Relaxed structures from a DFT study of the (221)[1-10] symmetric tilt grain boundary in rutile SnO2

They can include metastable forms and reference structures, such as a clean host or a free molecule. Learned potentials proposed many of the starting structures, and made any amorphous part.

One form of the boundary (84 O and 42 Sn atoms), relaxed in r2SCAN:
126
Lattice="6.7311 0 0 3.3656 7.2322 0 -1.541 2.8316 31.4216" pbc="T T T"
Sn 1.683 3.616 0
O 5.063 0.171 0.316
O 7.1 2.19 0.723
O 2.984 2.198 0.761
Sn 5.04 2.179 0.753
O 5.087 4.203 1.14
Sn 1.667 0.803 1.519
O 8.373 4.538 1.847
O 3.743 6.585 2.208
O 6.359 6.6 2.158
Sn 8.415 6.579 2.191
O 5.057 1.385 2.662
Sn 5.081 5.168 2.913
O 1.643 1.779 3.363
O 3.752 3.772 3.679
Sn 1.698 3.793 3.825
O 6.343 3.785 3.895
O 8.386 5.819 4.08
Sn 4.974 2.333 4.509
O 5.157 6.233 4.634
O 3.728 0.879 5.236
Sn 1.65 0.947 5.262
O 6.323 0.989 5.281
O 1.911 2.885 5.781
Sn 8.454 6.715 5.93
O 3.137 5.255 6.249
O 4.775 3.275 6.395
Sn 5.2 5.279 6.392
O 7.212 5.177 6.491
O 4.833 7.252 7.083
Sn 2.979 3.542 7.482
O 7.859 7.25 7.885
O 5.48 5.178 8.477
O 1.187 3.274 8.573
Sn 7.492 5.278 8.576
O 2.824 5.255 8.715
Sn 4.237 6.717 9.036
O 4.051 2.884 9.183
O 2.233 0.879 9.733
Sn 4.31 0.947 9.707
O -0.362 0.99 9.689
O 7.537 6.233 10.335
Sn 0.988 2.332 10.462
O 4.304 5.821 10.883
Sn 4.265 3.793 11.133
O 6.351 3.786 11.069
O 2.211 3.773 11.285
O 4.314 1.779 11.604
Sn 7.613 5.168 12.052
O 0.908 1.388 12.314
O 2.218 6.583 12.768
Sn 4.277 6.587 12.77
O 6.332 6.597 12.81
O 4.322 4.546 13.107
Sn 7.653 8.031 13.457
O 0.876 4.199 13.821
Sn 0.919 2.178 14.234
O 2.975 2.203 14.204
O 5.591 2.191 14.217
O 4.273 7.401 14.66
Sn 4.289 3.623 14.936
O 7.643 7.062 15.299
Sn 0.912 5.032 15.711
O 2.973 5.032 15.688
O 5.583 5.032 15.733
O 0.913 3.002 16.122
Sn 4.267 6.441 16.485
O 4.283 2.663 16.762
O 2.964 7.873 17.205
O 5.58 7.861 17.217
Sn 7.637 7.886 17.188
O 7.68 5.865 17.601
Sn 0.903 2.033 17.965
O 4.233 5.518 18.315
O 2.224 3.467 18.612
Sn 4.279 3.477 18.651
O 6.338 3.48 18.653
O 7.647 8.676 19.107
Sn 0.942 4.896 19.37
O 4.242 8.285 19.817
O 6.345 6.29 20.137
Sn 4.291 6.271 20.288
O 2.205 6.277 20.353
O 4.252 4.242 20.538
Sn 7.568 7.732 20.959
O 1.019 3.831 21.087
Sn 4.245 9.117 21.715
O 8.918 9.074 21.732
O 6.323 9.185 21.688
O 4.505 7.18 22.239
Sn 4.318 3.347 22.386
O 5.732 4.808 22.706
Sn 1.064 4.786 22.845
O 7.369 6.79 22.848
O 3.076 4.886 22.945
O 0.697 2.813 23.536
Sn 5.576 6.522 23.939
O 3.723 2.812 24.338
O 1.343 4.887 24.931
Sn 3.355 4.785 25.029
O 3.781 6.789 25.027
O 5.419 4.808 25.172
Sn 0.102 3.349 25.492
O 6.645 7.179 25.641
O 2.233 9.075 26.141
Sn 6.906 9.117 26.159
O 4.828 9.185 26.186
O 3.399 3.831 26.788
Sn 3.582 7.731 26.912
O 0.17 4.244 27.341
O 2.213 6.278 27.527
Sn 6.858 6.27 27.597
O 4.804 6.292 27.743
O 6.913 8.284 28.059
Sn 3.475 4.895 28.508
O 3.499 8.678 28.76
Sn 0.141 3.485 29.23
O 4.812 3.479 29.214
O 2.197 3.464 29.264
O 0.183 5.526 29.575
Sn 6.888 9.261 29.903
O 3.469 5.86 30.281
O 1.456 7.873 30.698
Sn 3.516 7.885 30.668
O 5.572 7.865 30.661
O 3.493 9.893 31.105

One form of the boundary (84 O and 42 Sn atoms), relaxed in r2SCAN:
126
Lattice="6.7311 0 0 3.3656 7.2322 0 1.1789 -3.3656 31.4906" pbc="T T T"
Sn 5.048 3.616 0
O 1.668 0.171 0.34
O 3.737 2.192 0.718
Sn 1.678 2.187 0.755
O 6.352 2.206 0.751
O 8.443 4.213 1.143
Sn 5.043 0.788 1.481
O 5.009 4.568 1.846
Sn 5.049 6.602 2.248
O 7.107 6.588 2.195
O 9.721 6.607 2.23
O 1.686 1.403 2.656
Sn 8.422 5.166 2.931
O 5.019 1.767 3.302
O 7.099 3.763 3.688
O 2.98 3.792 3.834
Sn 5.044 3.776 3.775
O 5.088 5.789 4.153
Sn 1.624 2.358 4.515
O 8.363 6.175 4.697
Sn 5.037 0.925 5.173
O 7.111 0.856 5.183
O 2.954 0.968 5.164
O 5.148 2.875 5.708
Sn 1.809 -0.499 5.98
O 8.217 3.332 6.363
Sn 8.385 5.343 6.535
O 6.375 5.087 6.573
O 3.666 5.545 6.639
O 4.563 0.147 6.995
Sn 6.285 3.219 7.413
O 6.85 1.359 7.836
O 2.119 -0.388 8.099
Sn 3.937 5.611 8.649
O 8.638 5.604 8.607
O 4.541 3.726 8.68
Sn 3.997 0.042 8.978
O 7.192 3.498 9.333
O 2.738 1.584 9.68
Sn 7.411 1.475 9.752
O 5.291 1.307 9.965
O 0.668 -0.521 10.307
Sn 4.083 2.826 10.558
O 3.821 -0.911 10.816
O 9.457 4.334 11.108
Sn 7.367 4.305 11.192
O 5.296 4.278 11.368
O 7.421 2.281 11.669
Sn 3.973 5.683 12.093
O 3.921 1.91 12.388
Sn 3.962 -0.12 12.748
O 1.907 -0.14 12.836
O 6.019 -0.107 12.754
O 7.418 5.085 13.131
Sn 7.33 1.318 13.489
O 3.905 4.711 13.868
O 6.021 2.735 14.227
Sn 3.962 2.683 14.299
O 8.634 2.7 14.295
O 3.99 0.666 14.677
Sn 7.333 4.145 14.978
O 7.288 0.343 15.314
Sn 0.589 -1.683 15.745
O 2.649 -1.672 15.701
O 8.627 5.538 15.79
O 3.987 3.523 16.176
Sn 3.942 -0.278 16.512
O 7.286 3.201 16.814
O 2.642 1.167 17.196
Sn 7.313 1.183 17.191
O 5.254 1.132 17.264
O 7.37 -0.845 17.622
Sn 3.945 2.548 18.001
O 3.857 -1.218 18.36
O 5.256 3.973 18.736
Sn 7.314 3.987 18.743
O 9.368 4.006 18.655
O 7.355 1.957 19.103
Sn 7.303 -1.817 19.398
O 3.855 1.585 19.821
O 5.98 -0.411 20.123
Sn 3.909 -0.438 20.299
O 1.819 -0.467 20.383
O 7.455 4.778 20.675
Sn 7.193 1.041 20.933
O 10.607 4.388 21.183
O 5.985 2.559 21.526
Sn 3.865 2.392 21.739
O 8.537 2.282 21.811
O 4.084 0.368 22.158
Sn 7.278 3.825 22.513
Sn 7.339 -1.745 22.841
O 6.735 0.141 22.81
O 2.637 -1.737 22.883
O 9.156 4.255 23.392
O 4.425 2.507 23.654
Sn 4.991 0.647 24.078
O 6.713 3.72 24.496
O 7.61 -1.678 24.852
O 4.9 -1.22 24.918
Sn 2.89 -1.476 24.956
O 3.059 0.535 25.127
Sn 9.467 4.366 25.51
O 6.127 0.991 25.783
Sn 6.239 2.942 26.317
O 8.322 2.899 26.326
O 4.164 3.01 26.308
O 2.912 -2.309 26.793
Sn 9.652 1.509 26.975
O 6.187 -1.922 27.338
Sn 6.232 0.091 27.716
O 8.296 0.075 27.656
O 4.177 0.103 27.803
O 6.257 2.099 28.188
Sn 2.854 -1.299 28.559
O 9.59 2.463 28.835
Sn 6.227 -2.735 29.243
O 1.555 -2.741 29.261
O 4.169 -2.721 29.295
O 6.266 -0.701 29.644
Sn 6.232 3.079 30.01
O 2.832 -0.346 30.347
O 4.924 1.66 30.739
Sn 9.597 1.679 30.736
O 7.538 1.675 30.773
O 9.608 3.695 31.15

One form of the boundary (84 O and 42 Sn atoms), relaxed in r2SCAN:
126
Lattice="6.7311 0 0 3.3656 7.2322 0 2.4702 -0.849 32.1043" pbc="T T T"
Sn 1.683 3.616 0
O 6.351 3.628 0.031
O 8.448 5.639 0.383
Sn 5.045 2.198 0.745
O 5.006 6.007 1.087
O 3.732 0.771 1.441
Sn 1.679 0.791 1.54
O 6.352 0.799 1.519
O 1.72 2.813 1.9
Sn 8.399 6.582 2.192
O 4.984 3.162 2.576
O 7.084 5.15 2.905
O 2.978 5.194 3.006
Sn 5.033 5.195 2.973
O 1.735 -0.018 3.467
Sn 8.38 3.771 3.707
O 4.932 0.298 3.981
O 7.093 2.335 4.402
Sn 5.02 2.327 4.462
O 2.941 2.426 4.574
O 5.123 4.371 4.876
Sn 1.639 1.001 5.334
O 8.289 4.821 5.503
O 3.739 6.716 5.935
Sn 8.4 6.882 5.919
O 5.079 1.587 6.289
O 6.275 6.908 6.346
Sn 4.9 5.215 6.656
O 8.101 2.002 7.125
Sn 8.437 4.037 7.358
O 3.7 4.012 7.651
O 8.584 6.154 7.818
O 6.392 4.773 7.896
Sn 6.915 6.597 8.817
O 3.244 1.339 9.212
Sn 7.862 1.424 9.213
O 8.135 3.431 9.202
O 5.904 1.432 9.26
O 4.92 6.632 9.529
Sn 4.597 2.685 10
O 7.855 6.08 10.513
O 5.914 4.125 10.798
O 3.354 4.153 10.798
Sn 7.996 4.066 11.051
O 7.994 2.054 11.287
Sn 4.644 5.577 11.475
O 4.568 1.758 11.87
O 6.67 -0.275 12.222
Sn 4.611 -0.248 12.341
O 2.549 -0.293 12.353
O 8.019 4.963 12.845
Sn 7.963 1.125 13.075
O 4.597 4.617 13.359
O 2.542 2.556 13.831
Sn 4.601 2.594 13.758
O 6.664 2.578 13.797
O 4.64 0.559 14.221
Sn 7.973 3.952 14.628
O 7.937 0.192 14.899
Sn 4.606 5.405 15.27
O 6.662 5.397 15.31
O 9.28 5.382 15.352
O 4.616 3.384 15.676
Sn 4.601 -0.424 16.052
O 7.951 2.999 16.428
O 3.287 1.002 16.752
O 5.904 0.986 16.795
Sn 7.961 0.978 16.834
O 4.63 6.191 17.205
Sn 4.593 2.431 17.476
O 7.927 5.825 17.884
O 5.903 3.805 18.308
Sn 7.966 3.79 18.346
O 10.025 3.827 18.273
O 7.97 1.767 18.746
Sn 4.604 5.258 19.029
O 4.548 1.42 19.259
Sn 7.956 6.631 19.764
O 10.018 6.676 19.752
O 5.897 6.658 19.882
O 7.998 4.626 20.235
Sn 7.923 0.806 20.629
O 4.573 4.329 20.818
Sn 4.571 2.317 21.053
O 9.213 2.23 21.306
O 6.653 2.258 21.306
O 4.712 0.303 21.591
Sn 7.97 3.699 22.104
O 7.647 -0.249 22.575
O 6.662 4.951 22.844
O 4.432 2.952 22.902
Sn 4.705 4.959 22.892
O 9.323 5.044 22.892
Sn 5.652 -0.214 23.288
O 6.175 1.61 24.208
O 3.983 0.229 24.286
O 8.866 2.372 24.453
Sn 4.13 2.346 24.747
O 4.466 4.382 24.98
Sn 7.667 1.168 25.449
O 6.292 -0.524 25.758
O 7.487 4.796 25.815
Sn 4.167 -0.499 26.185
O 8.828 -0.333 26.169
O 4.278 1.562 26.602
Sn 10.928 5.382 26.77
O 7.444 2.013 27.228
O 9.626 3.957 27.531
Sn 7.547 4.056 27.642
O 5.473 4.048 27.702
O 7.635 6.085 28.124
Sn 4.187 2.612 28.397
O 10.832 6.401 28.638
Sn 7.534 1.188 29.131
O 9.589 1.189 29.098
O 5.482 1.233 29.2
O 7.583 3.221 29.529
Sn 4.168 -0.199 29.913
O 10.847 3.57 30.205
O 6.215 5.584 30.585
Sn 10.888 5.592 30.565
O 8.835 5.612 30.664
O 7.561 0.376 31.018
Sn 7.522 4.186 31.359
O 4.119 0.744 31.721
O 6.215 2.755 32.073

One form of the boundary (156 O and 78 Sn atoms), relaxed in r2SCAN:
234
Lattice="6.7311 0 0 0 14.4643 0 1.6264 -0.2311 29.6346" pbc="T T T"
Sn 5.036 3.648 0.047
O 1.662 0.201 0.322
O 5.065 7.37 0.33
Sn 5.058 9.385 0.636
O 0.381 9.421 0.681
O 2.998 9.405 0.705
Sn 1.685 2.22 0.832
O 3.746 2.219 0.797
O 6.353 2.221 0.76
O 5.018 11.408 1.06
O 1.661 4.245 1.254
Sn 5.065 0.794 1.491
Sn 1.668 8.018 1.495
O 1.731 11.753 1.792
O 5.07 4.598 1.917
O 3.734 13.825 2.117
O 2.99 6.609 2.237
Sn 1.681 13.795 2.161
O 6.357 13.807 2.169
O 0.358 6.601 2.287
Sn 5.035 6.615 2.295
O 5.115 8.647 2.569
O 1.669 1.36 2.689
Sn 5.015 12.385 2.82
Sn 1.675 5.203 3.099
O 5.095 1.754 3.339
O 1.582 8.983 3.309
O 6.366 11.036 3.628
O 3.003 3.725 3.702
Sn 1.692 10.969 3.749
Sn 5.043 3.765 3.806
O 3.767 11.013 3.806
O 0.362 3.751 3.873
O 1.723 12.996 4.027
O 4.955 5.768 4.345
Sn 5.176 9.574 4.389
Sn 1.74 2.333 4.534
O 4.957 13.429 4.56
O 1.783 6.112 4.853
O 3.695 8.31 4.883
O 3.034 0.819 5.18
O 0.405 0.921 5.242
Sn 5.092 0.905 5.199
Sn 1.638 8.023 5.189
O 6.267 8.051 5.234
O 1.42 9.988 5.727
O 4.895 2.893 5.768
Sn 1.661 13.896 5.842
Sn 4.611 6.938 6.017
O 6.965 12.44 6.2
O 5.306 10.45 6.313
Sn 4.897 12.448 6.282
O 1.935 3.078 6.385
O 2.883 12.327 6.403
O 5.245 -0.044 7.02
O 2.778 7.469 6.994
Sn 3.593 3.332 7.321
O 4.232 5.257 7.388
Sn 7.115 10.694 7.368
O 5.899 7.109 7.682
O 2.253 14.39 7.808
O 1.338 5.132 8.173
Sn 6.14 5.109 8.313
O 4.635 12.309 8.378
O 5.442 3.241 8.518
O 2.204 10.401 8.471
Sn 2.623 12.406 8.468
O 0.562 12.366 8.657
Sn 2.447 6.653 8.774
Sn 5.878 13.846 8.919
O 2.701 2.833 9.13
O 6.063 9.97 9.059
Sn 2.436 0.846 9.6
O 4.507 0.786 9.632
O 7.108 0.907 9.557
O 1.149 7.979 9.604
Sn 5.81 8.024 9.573
O 3.771 8.055 9.569
O 5.756 6.016 10.07
O 2.587 13.361 10.23
Sn 5.758 2.229 10.338
Sn 2.434 9.454 10.302
O 2.609 5.677 10.609
O 5.815 12.939 10.764
O 7.136 3.701 10.916
O 3.791 10.894 10.948
Sn 2.478 3.669 11.045
Sn 5.876 10.903 10.989
O 4.531 3.629 11.207
O 1.196 10.868 11.17
O 2.409 1.662 11.494
O 5.816 8.876 11.464
Sn 5.855 5.055 11.875
Sn 2.522 12.277 11.924
O 2.511 8.506 12.148
O 5.875 1.27 12.17
O 7.171 6.503 12.533
Sn 2.502 6.485 12.555
O 4.556 6.474 12.623
O 1.181 13.687 12.642
Sn 5.854 13.689 12.64
O 3.8 13.714 12.684
O 2.421 4.466 12.96
O 5.812 11.642 12.978
Sn 2.47 0.679 13.319
Sn 5.862 7.915 13.307
O 5.911 4.11 13.667
O 2.549 11.305 13.691
O 3.788 2.102 14.044
O 1.179 2.088 14.101
Sn 5.848 2.079 14.058
Sn 2.494 9.285 14.073
O 4.552 9.286 14.114
O 7.17 9.314 14.052
O 5.871 0.066 14.5
O 2.464 7.274 14.48
Sn 2.492 3.511 14.819
Sn 5.866 10.722 14.815
O 2.486 14.167 15.134
O 5.894 6.96 15.155
O 3.806 4.947 15.521
O 7.179 12.145 15.534
O 1.187 4.919 15.582
Sn 5.864 4.949 15.562
O 4.569 12.131 15.591
Sn 2.51 12.154 15.577
O 5.809 2.928 15.944
O 2.446 10.123 15.968
Sn 2.495 6.318 16.328
Sn 5.888 13.554 16.316
O 2.546 2.591 16.657
O 5.937 9.767 16.675
Sn 2.503 0.544 16.994
O 4.557 0.52 16.95
O 7.176 0.546 16.992
O 3.802 7.759 17.012
O 1.187 7.731 17.101
Sn 5.855 7.748 17.079
O 5.846 5.727 17.486
O 2.482 12.963 17.465
Sn 5.835 1.956 17.711
Sn 2.503 9.178 17.759
O 5.949 12.571 18.141
O 2.542 5.358 18.17
O 3.826 10.604 18.427
O 7.162 3.365 18.464
Sn 2.481 3.33 18.646
Sn 5.879 10.564 18.59
O 4.567 3.339 18.687
O 1.221 10.532 18.718
O 2.543 1.294 18.871
O 5.748 8.557 19.025
Sn 5.924 4.779 19.333
Sn 2.6 12.004 19.297
O 5.771 0.872 19.405
O 2.601 8.217 19.565
O 7.209 6.254 20.031
O 3.85 13.448 20.003
Sn 5.921 13.388 20.034
Sn 2.548 6.209 20.062
O 4.587 6.179 20.065
O 1.25 13.326 20.078
O 5.656 11.4 20.505
O 2.295 4.263 20.575
Sn 2.48 0.387 20.716
Sn 5.91 7.58 20.86
O 7.796 1.868 20.978
O 2.915 10.992 21.117
Sn 5.735 1.827 21.166
O 6.154 3.832 21.163
O 3.722 1.924 21.256
Sn 2.218 9.124 21.322
O 7.02 9.101 21.462
O 6.104 -0.157 21.827
O 2.458 7.124 21.953
O 4.125 8.976 22.247
Sn 1.242 3.539 22.267
Sn 4.765 10.901 22.313
O 5.58 6.764 22.64
O 3.113 14.277 22.615
O 5.475 1.906 23.232
O 6.423 11.156 23.249
O 3.051 3.783 23.322
O 1.393 1.794 23.434
Sn 3.461 1.785 23.352
Sn 3.747 7.295 23.617
Sn 6.697 0.337 23.793
O 6.938 4.245 23.908
O 3.462 11.341 23.867
O 2.09 6.182 24.401
Sn 6.72 6.21 24.446
Sn 3.266 13.328 24.436
O 7.953 13.312 24.392
O 5.324 13.415 24.454
O 4.663 5.923 24.752
O 6.574 8.121 24.782
O 3.4 0.804 25.075
Sn 6.617 11.9 25.101
Sn 3.182 4.659 25.245
O 3.403 8.465 25.29
O 6.635 1.237 25.608
O 4.591 3.22 25.828
Sn 3.314 10.469 25.828
O 7.995 10.482 25.761
Sn 6.665 3.264 25.885
O 5.354 10.508 25.932
O 1.991 3.197 26.006
O 6.776 5.25 26.326
O 3.262 12.479 26.296
Sn 6.683 9.03 26.536
Sn 3.343 1.848 26.814
O 6.689 12.874 26.945
O 3.243 5.586 27.065
Sn 3.322 7.618 27.34
O 8 7.632 27.348
O 5.367 7.624 27.398
O 2.001 0.427 27.466
O 4.624 0.408 27.518
Sn 6.676 0.438 27.474
O 3.287 9.636 27.717
O 6.627 2.48 27.843
Sn 6.69 6.215 28.14
Sn 3.293 13.439 28.143
O 6.697 9.988 28.38
O 3.34 2.826 28.575
O 4.611 12.014 28.837
Sn 6.673 12.013 28.802
O 5.36 4.828 28.93
O 2.004 12.013 28.874
Sn 3.3 4.848 28.998
O 7.976 4.812 28.954
O 3.293 6.863 29.304
O 6.695 14.032 29.312
Sn 3.322 10.585 29.587
